Relaxed structures from a DFT study of these cases:
- a Si dangling bond (backed by three N) with Al in place of the Si near the interface of SiO2 on Si3N4
- a Si dangling bond (backed by three N) near the interface of SiO2 on Si3N4

They can include metastable forms and reference structures, such as a clean host or a free molecule. Learned potentials proposed many of the starting structures, and made any amorphous part.

A periodic cell (AlH10N81O75Si96, charge -2), relaxed in r2SCAN:
263
Lattice="11.3 0 0 0 11.3 0 0.0291 0.0511 25.4063" pbc="T T T"
O 6.333 10.15 0.11
Si 6.892 8.626 0.229
N 1.821 6.485 0.324
Si 3.24 9.744 0.286
O 10.515 10.599 0.323
O 9.012 5.93 0.362
N 10.745 7.873 0.413
Si 9.666 2.268 0.69
O 5.009 5.938 0.787
N 4.212 8.38 0.798
O 11.121 2.963 0.922
N 1.699 9.284 0.85
N 3.813 11.162 1.05
Si 1.181 2.018 1.053
Si 6.145 4.82 1.089
N 8.341 3.122 1.283
Si 3.506 3.837 1.301
Si 5.546 10.931 1.254
Si 10.039 6.628 1.405
N 6.307 1.061 1.581
O 2.595 2.538 1.637
N 5.115 3.527 1.704
N 9.294 0.886 1.827
N 6.658 7.973 1.812
Si 1.556 6.146 1.949
Si 10.648 11.138 1.89
N 11.236 5.516 1.978
Si 7.808 1.619 2.067
N 0.704 0.89 2.208
N 2.74 4.967 2.303
N 7.139 5.299 2.426
Si 5.064 8.432 2.364
Si 1.342 9.204 2.56
Si 5.551 2.171 2.703
Si 8.074 3.913 2.806
N 11.017 9.774 2.841
N 5.245 10.075 2.766
N 9.188 7.122 2.886
Si 3.791 11.038 2.856
Si 7.432 6.943 2.951
H 10.305 9.062 2.964
N 1.517 7.553 3.054
N 7.103 2.564 3.395
Si 11.022 4.622 3.441
H 3.661 6.914 3.482
N 2.423 10.201 3.472
N 4.343 1.277 3.587
N 0.922 3.432 3.715
N 9.536 3.855 3.723
N 4.452 7.507 3.68
Si 0.749 1.701 3.837
Si 2.427 4.251 3.83
H 9.768 1.871 4.145
N 10.517 1.277 4.463
Si 9.706 6.721 4.529
N 11.212 6 4.614
N 6.878 7.399 4.568
N 2.472 5.678 4.702
Si 1.397 6.927 4.72
N 2.02 1.152 4.87
N 3.498 3.535 4.944
Si 3.581 1.873 5.08
N 8.481 5.557 5.096
Si 1.955 10.723 5.085
H 7.499 2.435 5.212
Si 5.295 7.23 5.161
Si 9.089 4.028 5.464
N 0.404 10.424 5.665
Si 10.361 0.314 5.822
N 9.328 7.776 5.831
N 8.169 2.683 5.945
Si 3.368 4.991 5.939
Si 7.841 6.859 5.917
N 4.923 5.681 5.994
H 5.649 10.73 6.08
N 1.913 7.695 6.196
N 3.15 10.136 6.176
N 9.005 10.662 6.274
H 10.893 5.029 6.414
N 5.132 8.3 6.542
N 4.273 1.53 6.61
N 10.22 4.317 6.667
Si 3.415 8.532 6.797
Si 4.444 11.108 6.819
Si 9.391 9.073 6.9
N 2.34 5.132 7.337
N 10.815 0.831 7.353
Si 5.862 5.259 7.405
N 7.056 6.559 7.381
Si 0.458 10.643 7.392
Si 7.552 2.458 7.541
N 6.148 3.542 7.55
Si 1.891 6.756 7.723
N 7.78 9.141 7.747
N 6.894 0.824 7.829
Si 8.089 10.881 7.766
Si 6.39 8.145 7.863
N 10.86 9.263 7.905
Si 4.757 2.551 8.028
N 1.71 0.198 8.19
N 0.651 3.12 8.242
Si 10.319 3.756 8.252
N 3.241 7.642 8.289
Si 0.577 1.458 8.533
N 8.987 2.683 8.519
N 4.396 10.744 8.499
Si 2.025 4.013 8.614
N 4.976 5.515 8.826
N 3.353 3.055 8.853
N 0.628 6.919 8.885
Si 5.738 0.342 9.148
N 8.928 11.147 9.237
Si 0.346 8.592 9.268
Si 4.356 6.978 9.434
Si 2.784 10.9 9.398
N 5.667 8.116 9.465
N 5.29 1.888 9.576
H 5.297 4.91 9.573
N 10.234 4.88 9.562
Si 9.446 1.459 9.678
N 1.816 9.483 9.834
N 11.108 1.345 10.071
N 1.758 4.831 10.112
Si 0.286 5.736 10.174
H 9.592 4.545 10.271
N 6.469 10.627 10.284
Si 3.747 2.186 10.373
N 2.971 0.737 10.596
Si 8.039 11.165 10.698
N 10.917 8.743 10.78
Si 5.851 9.134 10.844
N 8.347 1.568 10.987
N 3.898 6.466 11.015
Si 2.962 4.971 11.307
Si 1.16 9.32 11.428
N 3.741 3.452 11.647
Si 0.656 1.293 11.676
N 11.18 6.194 11.806
Al 10.106 7.66 11.903
O 7.021 8.708 11.938
N 4.447 9.142 11.906
Si 3.726 7.615 12.291
N 0.844 10.727 12.274
N 8.581 10.775 12.299
N 2.014 8.014 12.375
Si 8.862 1.207 12.573
N 10.445 1.68 12.749
O 2.272 5.398 12.737
Si 1.165 6.583 12.886
O 5.586 4.676 13.012
Si 7.336 9.923 13.039
N 5.972 11.03 13.064
Si 4.425 3.519 13.26
Si 4.487 10.225 13.306
N 9.524 8.241 13.464
H 9.962 9.151 13.603
O 3.171 11.112 13.574
O 7.793 1.682 13.726
O 5.177 2.173 13.677
N 4.613 7.019 13.761
Si 1.575 10.804 13.776
Si 6.31 1.113 14.008
Si 5.959 5.931 13.959
O 7.407 6.734 13.969
Si 11.302 1.95 14.141
O 1.002 3.216 14.32
O 0.798 6.851 14.468
O 3.483 3.786 14.619
Si 8.321 7.965 14.607
O 0.815 0.618 14.662
N 7.44 9.439 14.705
O 1.407 9.459 14.684
N 4.726 9.517 14.913
Si 4.425 7.889 15.237
O 10.19 2.227 15.302
Si 2.142 3.342 15.447
O 6.139 5.149 15.389
Si 1.446 8.03 15.399
O 6.213 0.505 15.532
Si 6.142 10.164 15.657
O 2.953 7.604 15.815
O 8.975 7.784 16.082
O 2.347 1.915 16.275
O 5.523 7.392 16.371
O 1.489 4.407 16.56
Si 6.235 5.977 16.763
Si 10.201 1.996 16.865
O 10.377 5.755 16.873
O 0.744 8.213 16.855
O 8.705 1.532 17.216
O 0.021 0.938 17.341
Si 9.197 6.769 17.304
O 6.062 9.927 17.284
Si 1.628 0.891 17.358
O 7.712 6.095 17.443
Si 0.14 4.673 17.452
O 1.925 10.563 17.464
O 10.562 3.343 17.676
O 5.362 5.132 17.796
Si 1.17 9.231 18.049
O 4.633 2.759 18.364
Si 7.91 1.779 18.575
O 7.211 3.242 18.603
Si 5.78 10.746 18.648
O 2.209 1.535 18.746
Si 5.731 3.892 18.741
O 9.606 7.477 18.729
O 11.057 9.68 18.721
O 4.325 0.131 18.819
O 6.782 0.681 18.756
O 0.514 5.184 18.936
Si 3.77 1.622 19.131
O 2.048 8.381 19.166
Si 9.954 8.84 19.55
O 8.984 1.519 19.751
O 8.55 9.606 19.786
O 6.008 9.823 19.975
O 5.682 4.579 20.203
O 3.816 6.569 20.203
Si 0.701 5.002 20.519
Si 2.481 7.481 20.459
O 3.888 2.127 20.666
O 1.798 3.824 20.716
Si 7.359 9.842 20.871
O 1.309 6.454 20.975
Si 4.805 5.612 21.083
O 10.597 8.757 21.056
Si 8.939 0.994 21.272
O 10.627 4.561 21.323
Si 3.096 3.258 21.497
O 7.648 11.315 21.542
O 10.228 0.079 21.613
O 2.88 8.484 21.686
O 3.935 4.566 21.979
O 5.786 6.524 21.969
O 7.287 8.691 22.012
O 8.938 2.405 22.079
Si 10.839 9.974 22.128
O 1.119 10.284 22.356
Si 10.032 3.546 22.48
O 2.644 2.459 22.803
Si 6.815 7.384 22.867
Si 2.195 9.222 22.94
O 11.279 2.668 22.992
O 8.096 6.462 23.26
O 10.144 9.477 23.494
Si 1.397 2.928 23.682
O 9.348 4.32 23.731
O 1.441 4.611 23.757
O 1.288 8.155 23.767
O 3.69 6.552 23.986
O 3.238 9.835 24.034
Si 8.342 5.367 24.447
N 6.126 7.781 24.382
Si 2.552 5.505 24.562
H 9.568 1.82 24.73
O 1.505 1.856 24.894
O 6.927 4.775 25.018
Si 4.713 7.174 25.125
Si 9.982 9.277 25.085
O 3.383 4.242 25.154
O 8.463 8.879 25.331
Si 1.098 8.003 25.364

A periodic cell (AlH10N81O75Si96, charge -4), relaxed in r2SCAN:
263
Lattice="11.3 0 0 0 11.3 0 0.0291 0.0511 25.4063" pbc="T T T"
O 6.328 10.085 0.086
Si 6.896 8.566 0.213
O 9.019 5.896 0.349
N 1.797 6.436 0.309
Si 3.246 9.667 0.286
O 10.53 10.55 0.306
N 10.736 7.83 0.4
Si 9.666 2.215 0.685
O 5.031 5.867 0.749
N 4.216 8.299 0.773
O 11.123 2.915 0.883
N 1.707 9.217 0.865
Si 1.186 1.976 1.032
N 3.821 11.079 1.038
Si 6.166 4.754 1.08
Si 5.556 10.865 1.245
N 8.352 3.073 1.291
Si 3.508 3.808 1.309
Si 10.036 6.588 1.416
N 6.323 0.998 1.551
O 2.596 2.502 1.61
N 5.126 3.462 1.662
N 9.298 0.826 1.802
N 6.672 7.893 1.779
Si 1.546 6.101 1.948
Si 10.663 11.086 1.881
N 11.224 5.473 1.982
Si 7.812 1.561 2.064
N 0.707 0.845 2.179
N 2.741 4.955 2.288
Si 5.074 8.337 2.341
N 7.147 5.245 2.425
Si 1.357 9.122 2.591
Si 5.545 2.106 2.679
N 5.262 9.976 2.736
Si 8.073 3.855 2.822
N 11.03 9.717 2.826
Si 3.803 10.923 2.844
N 9.195 7.092 2.889
Si 7.443 6.896 2.962
H 10.307 9.027 2.998
N 1.55 7.471 3.073
N 7.098 2.498 3.386
N 4.373 1.134 3.509
Si 11.021 4.599 3.472
H 3.719 6.767 3.453
N 2.433 10.124 3.496
N 0.926 3.407 3.694
N 4.458 7.426 3.652
Si 0.736 1.681 3.811
N 9.519 3.839 3.754
Si 2.466 4.221 3.82
H 9.779 1.926 4.15
N 10.491 1.264 4.422
N 6.878 7.4 4.547
N 3.683 3.443 4.622
N 11.226 5.98 4.621
Si 9.731 6.731 4.559
N 2.014 1.12 4.801
N 2.505 5.53 4.833
Si 1.472 6.816 4.766
Si 3.591 1.816 4.917
N 8.503 5.58 5.124
Si 1.948 10.708 5.107
Si 5.291 7.185 5.157
H 7.442 2.459 5.311
Si 9.069 4.034 5.505
N 0.373 10.451 5.654
Si 10.314 0.355 5.823
N 9.318 7.832 5.818
N 4.986 5.661 5.947
Si 7.839 6.891 5.915
N 8.136 2.711 6.015
Si 3.514 4.712 6.081
N 1.92 7.703 6.18
N 3.155 10.17 6.225
H 5.639 10.709 6.346
N 8.949 10.73 6.312
H 10.969 4.945 6.398
N 4.237 1.55 6.474
N 5.121 8.288 6.526
N 10.245 4.291 6.666
Si 3.411 8.537 6.787
Si 9.341 9.134 6.906
Si 4.398 11.2 6.942
N 10.798 0.886 7.332
N 2.289 5.173 7.404
Si 5.875 5.287 7.4
N 7.071 6.605 7.388
Si 0.417 10.682 7.375
Si 4.421 3.022 7.464
Si 7.514 2.502 7.649
N 6.144 3.571 7.628
Si 1.881 6.774 7.732
N 7.757 9.187 7.77
Si 6.378 8.174 7.859
N 10.828 9.306 7.903
Si 8.039 10.943 7.859
N 6.85 0.909 7.98
N 1.673 0.229 8.149
N 0.667 3.146 8.273
Si 10.333 3.772 8.269
N 3.218 7.697 8.299
Si 0.557 1.49 8.53
N 9.011 2.707 8.569
Si 2.054 4.03 8.664
N 4.307 10.989 8.651
N 4.983 5.571 8.818
N 3.414 3.04 8.889
N 0.624 6.982 8.914
Si 0.317 8.646 9.267
N 8.967 11.176 9.281
Si 5.692 0.548 9.36
Si 4.333 7.009 9.428
Si 2.691 11.008 9.415
H 5.202 4.876 9.521
N 5.637 8.156 9.457
N 10.222 4.931 9.552
Si 9.479 1.496 9.758
N 1.787 9.553 9.839
N 11.161 1.359 10.101
N 1.723 4.842 10.163
Si 0.273 5.779 10.17
N 5.35 1.829 10.29
H 9.611 4.561 10.271
N 6.51 10.611 10.253
Si 3.781 2.261 10.448
N 2.609 0.956 10.6
Si 8.04 11.205 10.73
N 10.899 8.791 10.789
Si 5.851 9.172 10.831
N 8.302 1.602 10.988
N 3.862 6.494 11.012
Si 2.908 5.018 11.358
Si 1.153 9.331 11.425
Si 1.013 1.216 11.546
N 3.625 3.516 11.741
N 11.15 6.239 11.805
Al 10.072 7.697 11.884
N 4.421 9.166 11.899
O 6.995 8.741 11.964
N 0.897 10.755 12.246
Si 3.705 7.636 12.282
N 1.993 8.052 12.394
N 8.549 10.862 12.363
Si 8.773 1.352 12.611
N 10.218 2.009 12.829
O 2.245 5.484 12.789
Si 1.115 6.634 12.895
O 5.604 4.657 13.033
Si 7.303 9.979 13.043
N 5.914 11.039 13.09
Si 4.384 3.56 13.298
Si 4.446 10.222 13.312
N 9.51 8.296 13.447
H 9.865 9.248 13.523
O 3.143 11.121 13.606
O 7.63 1.767 13.737
O 5.008 2.158 13.748
N 4.617 7.02 13.751
Si 1.533 10.852 13.785
Si 5.97 5.937 13.941
O 7.412 6.752 13.939
Si 6.193 1.139 14.021
Si 0.056 2.054 13.971
O 1.167 3.244 14.174
O 0.716 6.903 14.471
O 0.74 0.666 14.624
Si 8.308 7.992 14.579
O 3.528 3.912 14.71
O 1.34 9.508 14.701
N 7.412 9.45 14.709
N 4.686 9.505 14.919
Si 4.392 7.876 15.224
O 10.459 2.481 15.363
Si 2.153 3.372 15.417
O 6.182 5.181 15.386
Si 1.398 8.066 15.384
O 6.137 0.503 15.551
Si 6.107 10.162 15.639
O 2.903 7.607 15.77
O 8.969 7.764 16.052
O 2.353 1.927 16.245
O 5.451 7.379 16.396
O 1.435 4.387 16.546
Si 6.216 5.992 16.762
Si 10.286 2.052 16.851
O 10.32 5.704 16.888
O 0.732 8.223 16.865
O 8.768 1.565 17.137
Si 1.645 0.896 17.319
Si 9.177 6.768 17.288
O 6.055 9.888 17.269
O 0.041 0.929 17.351
Si 0.116 4.654 17.468
O 7.675 6.146 17.48
O 1.95 10.562 17.453
O 10.587 3.32 17.831
O 5.366 5.099 17.778
Si 1.189 9.24 18.043
O 4.675 2.727 18.345
Si 7.962 1.756 18.497
O 7.247 3.216 18.576
Si 5.81 10.731 18.617
O 6.832 0.653 18.671
O 2.241 1.525 18.716
Si 5.767 3.864 18.712
O 9.623 7.486 18.702
O 11.087 9.691 18.74
O 4.361 0.116 18.822
O 0.539 5.242 18.921
Si 3.795 1.604 19.107
O 2.069 8.379 19.162
Si 9.976 8.833 19.536
O 9.009 1.464 19.697
O 8.572 9.597 19.779
O 6.035 9.819 19.957
O 5.712 4.555 20.177
O 3.837 6.555 20.18
Si 2.503 7.469 20.446
Si 0.72 5.004 20.495
O 3.901 2.115 20.643
O 1.81 3.815 20.678
Si 7.378 9.826 20.859
O 1.339 6.442 20.98
O 10.605 8.726 21.048
Si 4.827 5.587 21.05
Si 8.962 0.971 21.225
O 10.649 4.554 21.302
Si 3.101 3.242 21.468
O 7.666 11.303 21.523
O 10.243 0.052 21.593
O 2.898 8.46 21.683
O 3.952 4.544 21.942
O 5.809 6.498 21.934
O 8.961 2.394 22.016
O 7.301 8.668 21.995
Si 10.848 9.945 22.119
O 1.129 10.249 22.346
Si 10.052 3.527 22.449
O 2.649 2.439 22.77
Si 6.832 7.352 22.847
Si 2.197 9.182 22.939
O 11.292 2.637 22.956
O 8.111 6.426 23.239
O 10.147 9.449 23.479
Si 1.405 2.896 23.664
O 9.363 4.292 23.7
O 1.443 4.577 23.728
O 1.281 8.124 23.763
O 3.685 6.498 23.969
O 3.24 9.786 24.032
Si 8.358 5.332 24.435
N 6.13 7.728 24.354
Si 2.541 5.464 24.562
H 9.548 1.79 24.716
O 1.513 1.817 24.865
O 6.953 4.721 25
Si 4.723 7.107 25.101
Si 9.984 9.234 25.074
O 3.364 4.2 25.152
O 8.46 8.839 25.285
Si 1.091 7.959 25.365

A periodic cell (AlH10N81O75Si96, charge +2), relaxed in HSE06:
263
Lattice="11.3 0 0 0 11.3 0 0.0291 0.0511 25.4063" pbc="T T T"
O 6.305 10.139 0.15
Si 6.873 8.62 0.242
N 1.792 6.465 0.335
Si 3.223 9.725 0.31
O 10.503 10.583 0.346
O 9.007 5.896 0.375
N 10.726 7.869 0.443
Si 9.639 2.247 0.709
O 4.998 5.915 0.803
N 4.196 8.36 0.814
N 1.683 9.264 0.882
O 11.086 2.942 0.975
Si 1.159 2.021 1.072
Si 6.133 4.794 1.089
N 3.781 11.136 1.106
N 8.301 3.085 1.308
Si 3.491 3.823 1.319
Si 5.514 10.9 1.295
Si 10.018 6.614 1.406
N 6.273 1.024 1.646
O 2.562 2.541 1.696
N 5.096 3.507 1.738
N 6.635 7.958 1.832
N 9.275 0.87 1.858
Si 1.529 6.124 1.95
Si 10.627 11.121 1.896
N 11.208 5.505 2.011
Si 7.781 1.587 2.091
N 0.687 0.876 2.233
N 2.722 4.959 2.326
N 7.117 5.279 2.443
Si 5.038 8.406 2.364
Si 1.308 9.187 2.57
Si 5.524 2.149 2.734
Si 8.036 3.886 2.808
N 5.206 10.039 2.815
Si 7.408 6.92 2.945
N 9.162 7.108 2.905
H 10.282 9.044 2.928
N 10.991 9.769 2.878
Si 3.761 11 2.891
N 1.483 7.534 3.062
N 7.08 2.54 3.434
H 3.664 6.833 3.448
Si 10.985 4.608 3.454
N 2.384 10.167 3.533
N 4.31 1.245 3.648
N 9.496 3.837 3.75
N 4.411 7.469 3.682
Si 0.712 1.687 3.826
N 0.879 3.415 3.752
Si 2.386 4.221 3.822
H 9.723 1.828 4.064
N 10.47 1.281 4.463
Si 9.669 6.712 4.529
N 6.844 7.381 4.586
N 2.424 5.644 4.717
N 11.173 5.989 4.657
Si 1.362 6.902 4.683
N 1.949 1.131 4.927
N 3.447 3.505 4.971
Si 3.521 1.845 5.094
N 8.45 5.55 5.114
Si 5.258 7.195 5.135
Si 1.886 10.706 5.102
H 7.424 2.455 5.193
Si 9.031 4.014 5.453
N 0.32 10.399 5.717
Si 10.277 0.301 5.775
Si 3.334 4.96 5.918
Si 7.795 6.833 5.918
N 9.283 7.762 5.876
N 8.054 2.709 5.97
N 4.88 5.658 6.013
N 1.903 7.689 6.168
N 3.06 10.147 6.272
N 8.924 10.668 6.294
H 10.816 5.02 6.379
N 5.08 8.268 6.542
H 5.557 10.662 6.452
N 4.162 1.533 6.703
N 10.145 4.321 6.681
Si 3.378 8.521 6.77
Si 9.288 9.07 6.904
Si 4.277 11.136 6.97
N 10.703 0.862 7.327
N 2.31 5.135 7.346
Si 5.788 5.262 7.422
N 7.01 6.535 7.4
Si 0.341 10.666 7.402
Si 7.447 2.497 7.545
N 6.038 3.531 7.666
Si 1.886 6.767 7.65
Si 7.966 10.884 7.74
Si 6.332 8.112 7.823
N 7.698 9.151 7.764
N 6.797 0.869 7.945
Si 4.647 2.544 8.098
N 10.758 9.328 8.053
N 1.607 0.245 8.174
N 0.543 3.187 8.315
Si 10.217 3.831 8.268
N 3.178 7.678 8.311
Si 0.498 1.527 8.397
N 8.895 2.743 8.535
Si 1.944 4.065 8.612
N 4.212 10.859 8.714
N 4.896 5.516 8.847
N 0.604 6.964 8.801
N 3.218 3.05 8.911
Si 5.655 0.385 9.244
N 8.88 11.16 9.19
Si 0.36 8.57 9.255
Si 4.301 6.991 9.425
N 5.633 8.113 9.443
Si 2.614 11.023 9.412
Si 9.383 1.474 9.565
N 10.208 4.914 9.619
H 5.282 4.965 9.604
N 5.07 1.858 9.745
H 9.295 5.242 9.905
N 1.751 9.558 9.855
N 11.057 1.277 9.968
N 1.672 4.87 10.124
Si 0.258 5.841 10.071
N 6.468 10.639 10.292
Si 3.545 2.308 10.452
Si 8.029 11.185 10.64
N 2.377 0.964 10.738
Si 5.933 9.095 10.795
N 8.415 1.547 10.991
N 3.85 6.465 11.033
N 11.225 8.286 11.061
Si 0.629 0.885 11.342
Si 2.861 5.029 11.335
N 0.044 6.864 11.504
Si 1.473 9.145 11.451
N 3.622 3.502 11.733
O 7.147 8.728 11.861
N 4.574 9.102 11.877
N 0.704 10.518 12.248
N 8.814 10.69 12.21
Si 3.921 7.572 12.336
Al 10.25 9.46 12.311
Si 9.096 1.229 12.488
N 2.243 8.086 12.516
N 10.798 1.594 12.582
O 2.028 5.422 12.697
Si 1.176 6.769 12.887
H 9.738 7.324 12.926
O 5.651 4.702 12.982
Si 7.429 9.879 13.013
N 6.117 11.033 12.98
Si 4.519 3.541 13.268
Si 4.636 10.179 13.261
O 3.19 10.939 13.311
N 9.602 8.216 13.396
O 5.36 2.193 13.527
O 8.023 1.586 13.648
N 4.731 7.003 13.764
Si 1.661 10.681 13.772
Si 6.475 1.125 13.929
Si 6.085 5.919 13.975
O 7.497 6.764 13.989
Si 0.131 1.921 14.132
O 1.121 3.169 14.243
O 0.767 6.941 14.442
O 1.036 0.634 14.485
O 3.572 3.739 14.603
Si 8.44 7.987 14.616
O 1.366 9.451 14.713
N 7.557 9.47 14.664
N 4.841 9.535 14.856
O 10.223 2.034 15.158
Si 4.518 7.899 15.235
O 6.334 0.534 15.434
O 6.231 5.129 15.38
Si 2.221 3.333 15.456
Si 1.473 8.023 15.463
Si 6.249 10.202 15.645
O 3.012 7.634 15.711
O 9.096 7.822 16.067
O 2.367 1.901 16.251
O 5.602 7.384 16.337
O 1.554 4.442 16.47
Si 10.229 1.955 16.78
O 10.485 5.813 16.843
Si 6.324 5.966 16.765
O 0.836 8.207 16.909
O 0.074 0.929 17.242
O 8.735 1.561 17.158
O 6.1 9.968 17.234
Si 9.293 6.8 17.309
Si 1.678 0.892 17.395
O 10.612 3.359 17.414
Si 0.206 4.686 17.402
O 7.809 6.121 17.381
O 1.961 10.567 17.475
O 5.445 5.131 17.779
Si 1.226 9.244 18.125
O 4.668 2.785 18.381
Si 7.961 1.788 18.554
O 7.258 3.246 18.588
Si 5.82 10.769 18.639
O 6.832 0.689 18.674
O 2.254 1.565 18.742
O 9.678 7.486 18.726
O 11.095 9.681 18.74
O 4.368 0.159 18.78
Si 5.783 3.9 18.762
O 0.549 5.056 18.911
Si 3.819 1.641 19.155
O 2.118 8.399 19.195
Si 9.989 8.843 19.585
O 9.039 1.494 19.706
O 8.567 9.569 19.787
O 6.043 9.827 19.933
O 5.728 4.603 20.201
O 3.84 6.558 20.231
Si 0.731 4.962 20.515
Si 2.511 7.466 20.491
O 3.92 2.11 20.688
O 1.844 3.811 20.728
O 1.308 6.439 20.906
Si 7.375 9.835 20.869
Si 4.836 5.603 21.107
O 10.625 8.759 21.079
Si 8.964 0.99 21.247
O 10.654 4.541 21.307
Si 3.128 3.24 21.528
O 7.662 11.323 21.491
O 10.237 0.068 21.609
O 2.868 8.46 21.725
O 8.956 2.408 22.029
O 3.985 4.537 21.987
O 5.801 6.521 21.989
O 7.27 8.702 22.018
Si 10.847 9.978 22.157
O 1.123 10.284 22.385
Si 10.036 3.544 22.47
O 2.647 2.444 22.82
Si 6.817 7.392 22.882
O 11.272 2.67 23.012
Si 2.187 9.218 22.97
O 8.096 6.479 23.289
O 10.132 9.481 23.513
Si 1.396 2.926 23.686
O 9.325 4.314 23.707
O 1.451 4.605 23.752
O 1.272 8.157 23.794
O 3.68 6.535 24.012
O 3.224 9.827 24.069
Si 8.333 5.356 24.443
N 6.116 7.776 24.4
Si 2.543 5.491 24.574
H 9.552 1.807 24.746
O 1.497 1.882 24.923
O 6.926 4.758 25.034
Si 4.71 7.154 25.136
Si 9.961 9.269 25.097
O 3.358 4.225 25.182
Si 1.078 7.989 25.381
O 8.447 8.881 25.369
